Relaxed structures from a DFT study of B2H6 adsorbed on Si0.5Ge0.5(100)-(2×1), with one H on each dimer atom

They can include metastable forms and reference structures, such as a clean host or a free molecule. Learned potentials proposed many of the starting structures, and made any amorphous part.

A slab (B2Ge28H30Si28), relaxed in r2SCAN+rVV10 with the first 32 atoms held:
88
Lattice="11.0667 0 0 0 11.0667 0 0 0 32" pbc="T T F"
H 3.598 0.842 5.015
H 9.121 0.841 5.006
H 4.704 1.916 5.021
H 10.257 1.954 5.036
H 0.807 3.582 5.037
H 6.372 3.599 5.017
H 1.93 4.685 5.029
H 7.483 4.721 5.046
H 9.133 6.326 5.044
H 3.584 6.371 5
H 4.724 7.489 5.036
H 10.237 7.505 5.044
H 0.831 9.102 5.049
H 6.342 9.119 5.042
H 1.928 10.234 5.017
H 7.467 10.225 5.018
Ge 2.767 0 5.959
Ge 8.3 0 5.959
Si 0 2.767 5.959
Ge 5.533 2.767 5.959
Ge 2.767 5.533 5.959
Si 8.3 5.533 5.959
Si 0 8.3 5.959
Si 5.533 8.3 5.959
Si 1.383 1.383 7.343
Ge 6.917 1.383 7.343
Si 4.15 4.15 7.343
Ge 9.683 4.15 7.343
Si 1.383 6.917 7.343
Si 6.917 6.917 7.343
Ge 4.15 9.683 7.343
Ge 9.683 9.683 7.343
Si 2.725 2.807 8.675
Si 0.051 5.512 8.703
Ge 5.533 5.533 8.721
Ge 2.753 8.277 8.742
Si 8.258 8.303 8.688
Si 5.55 11.046 8.714
Ge 11.065 0.046 8.76
Ge 8.333 2.74 8.786
Ge 4.118 1.384 9.985
Ge 9.666 6.9 9.986
Si 1.369 4.128 10.137
Si 6.934 4.163 10.059
Si 1.395 9.701 10.055
Si 9.717 1.4 10.229
Ge 4.16 6.916 10.222
Ge 6.906 9.665 10.169
Ge 5.536 2.775 11.363
Si 8.281 5.543 11.356
Ge 11.054 8.323 11.362
Si 2.769 11.056 11.354
Si 0.038 2.765 11.582
Ge 2.728 5.49 11.622
Si 5.535 8.303 11.638
Ge 8.342 11.059 11.632
Si 1.461 1.286 12.822
Si 6.987 6.837 12.84
Si 4.081 9.772 12.834
Ge 6.831 1.436 12.927
Ge 9.633 4.239 12.852
Ge 1.284 6.987 12.933
Si 9.781 9.61 12.907
Ge 4.228 4.072 12.951
Si 5.002 0.448 14.104
Ge 3.268 2.166 14.143
Si 6.07 5.073 14.11
Si 10.513 6.059 14.133
Ge 8.791 7.789 14.114
Ge 2.264 8.88 14.122
Si 0.508 10.593 14.069
Ge 7.779 3.32 14.157
H 2.655 5.439 15.435
H 5.353 0.035 15.495
H 5.738 5.486 15.504
H 10.83 5.673 15.538
H 8.366 8.159 15.543
H 0.164 11.003 15.463
H 2.852 2.487 15.586
H 8.186 2.979 15.6
H 2.666 8.552 15.569
B 2.472 5.219 16.592
H 1.672 4.419 16.955
H 3.629 4.962 17.161
H 2.253 6.358 17.209
H 4.205 6.901 17.408
B 3.409 6.101 17.78
H 3.227 5.882 18.934

A slab (B2Ge28H30Si28), relaxed in r2SCAN+rVV10 with the first 32 atoms held:
88
Lattice="11.0667 0 0 0 11.0667 0 0 0 32" pbc="T T F"
H 3.598 0.842 5.015
H 9.121 0.841 5.006
H 4.704 1.916 5.021
H 10.257 1.954 5.036
H 0.807 3.582 5.037
H 6.372 3.599 5.017
H 1.93 4.685 5.029
H 7.483 4.721 5.046
H 9.133 6.326 5.044
H 3.584 6.371 5
H 4.724 7.489 5.036
H 10.237 7.505 5.044
H 0.831 9.102 5.049
H 6.342 9.119 5.042
H 1.928 10.234 5.017
H 7.467 10.225 5.018
Ge 2.767 0 5.959
Ge 8.3 0 5.959
Si 0 2.767 5.959
Ge 5.533 2.767 5.959
Ge 2.767 5.533 5.959
Si 8.3 5.533 5.959
Si 0 8.3 5.959
Si 5.533 8.3 5.959
Si 1.383 1.383 7.343
Ge 6.917 1.383 7.343
Si 4.15 4.15 7.343
Ge 9.683 4.15 7.343
Si 1.383 6.917 7.343
Si 6.917 6.917 7.343
Ge 4.15 9.683 7.343
Ge 9.683 9.683 7.343
Si 2.725 2.808 8.675
Si 0.052 5.512 8.703
Ge 5.532 5.533 8.721
Ge 2.754 8.277 8.741
Si 8.259 8.303 8.688
Si 5.55 11.047 8.714
Ge 11.064 0.044 8.76
Ge 8.332 2.74 8.787
Ge 4.119 1.386 9.985
Ge 9.668 6.901 9.985
Si 1.369 4.129 10.137
Si 6.932 4.162 10.059
Si 1.395 9.699 10.055
Si 9.715 1.398 10.229
Ge 4.161 6.918 10.223
Ge 6.907 9.667 10.169
Ge 5.533 2.777 11.368
Si 8.281 5.543 11.351
Ge 11.056 8.321 11.366
Si 2.769 11.056 11.35
Si 0.037 2.764 11.577
Ge 2.729 5.492 11.623
Si 5.537 8.305 11.638
Ge 8.341 11.058 11.636
Si 1.459 1.285 12.815
Ge 9.632 4.238 12.845
Si 6.992 6.838 12.836
Si 4.082 9.776 12.832
Ge 6.829 1.438 12.932
Ge 1.287 6.986 12.938
Si 9.782 9.607 12.911
Ge 4.226 4.077 12.958
Si 4.995 0.454 14.108
Ge 3.257 2.171 14.142
Si 6.074 5.078 14.109
Si 10.518 6.048 14.133
Ge 8.797 7.782 14.117
Ge 2.268 8.881 14.123
Si 0.511 10.593 14.069
Ge 7.781 3.323 14.157
H 5.343 0.038 15.499
H 2.755 5.538 15.547
H 5.755 5.507 15.501
H 10.835 5.639 15.532
H 8.368 8.15 15.546
H 0.169 11.009 15.462
H 2.815 2.487 15.578
H 8.191 2.986 15.6
H 2.679 8.561 15.569
B 2.63 5.692 16.723
H 3.81 5.926 17.248
H 1.845 6.465 17.169
H 2.445 4.52 17.286
H 4.409 3.981 17.365
B 3.626 4.754 17.816
H 3.499 4.909 18.987

A slab (B2Ge28H30Si28), relaxed in r2SCAN+rVV10 with the first 32 atoms held:
88
Lattice="11.0667 0 0 0 11.0667 0 0 0 32" pbc="T T F"
H 3.598 0.842 5.015
H 9.121 0.841 5.006
H 4.704 1.916 5.021
H 10.257 1.954 5.036
H 0.807 3.582 5.037
H 6.372 3.599 5.017
H 1.93 4.685 5.029
H 7.483 4.721 5.046
H 9.133 6.326 5.044
H 3.584 6.371 5
H 4.724 7.489 5.036
H 10.237 7.505 5.044
H 0.831 9.102 5.049
H 6.342 9.119 5.042
H 1.928 10.234 5.017
H 7.467 10.225 5.018
Ge 2.767 0 5.959
Ge 8.3 0 5.959
Si 0 2.767 5.959
Ge 5.533 2.767 5.959
Ge 2.767 5.533 5.959
Si 8.3 5.533 5.959
Si 0 8.3 5.959
Si 5.533 8.3 5.959
Si 1.383 1.383 7.343
Ge 6.917 1.383 7.343
Si 4.15 4.15 7.343
Ge 9.683 4.15 7.343
Si 1.383 6.917 7.343
Si 6.917 6.917 7.343
Ge 4.15 9.683 7.343
Ge 9.683 9.683 7.343
Si 2.724 2.806 8.674
Si 0.05 5.512 8.703
Ge 5.534 5.534 8.72
Ge 2.753 8.278 8.742
Si 8.258 8.304 8.689
Si 5.551 11.047 8.714
Ge 11.063 0.046 8.761
Ge 8.333 2.74 8.787
Ge 4.118 1.384 9.984
Ge 9.665 6.9 9.986
Si 1.365 4.125 10.134
Si 6.934 4.163 10.059
Si 1.394 9.702 10.056
Si 9.714 1.397 10.232
Ge 4.164 6.92 10.22
Ge 6.91 9.67 10.171
Ge 5.536 2.774 11.363
Si 8.28 5.543 11.356
Ge 11.05 8.327 11.363
Si 2.769 11.057 11.354
Si 0.035 2.762 11.582
Ge 2.728 5.491 11.608
Si 5.541 8.309 11.637
Ge 8.342 11.06 11.645
Si 1.459 1.285 12.822
Si 6.99 6.842 12.839
Si 4.085 9.776 12.832
Ge 6.827 1.442 12.938
Ge 4.223 4.077 12.939
Ge 9.63 4.237 12.852
Ge 1.287 6.983 12.92
Si 9.784 9.608 12.922
Si 4.99 0.459 14.109
Ge 3.256 2.181 14.142
Si 6.056 5.086 14.104
Si 10.527 6.048 14.131
Ge 8.801 7.777 14.12
Ge 2.276 8.867 14.115
Si 0.525 10.58 14.071
Ge 7.765 3.338 14.157
H 8.408 0.125 15.44
H 5.33 0.043 15.501
H 5.712 5.498 15.497
H 10.868 5.652 15.529
H 0.21 10.98 15.473
H 2.831 2.524 15.578
H 8.161 3.022 15.608
H 8.371 8.131 15.551
H 2.674 8.526 15.56
B 8.621 0.342 16.592
H 9.438 1.134 16.935
H 7.483 0.609 17.192
H 8.846 10.267 17.203
H 6.894 9.743 17.451
B 7.708 10.534 17.803
H 7.922 10.749 18.952
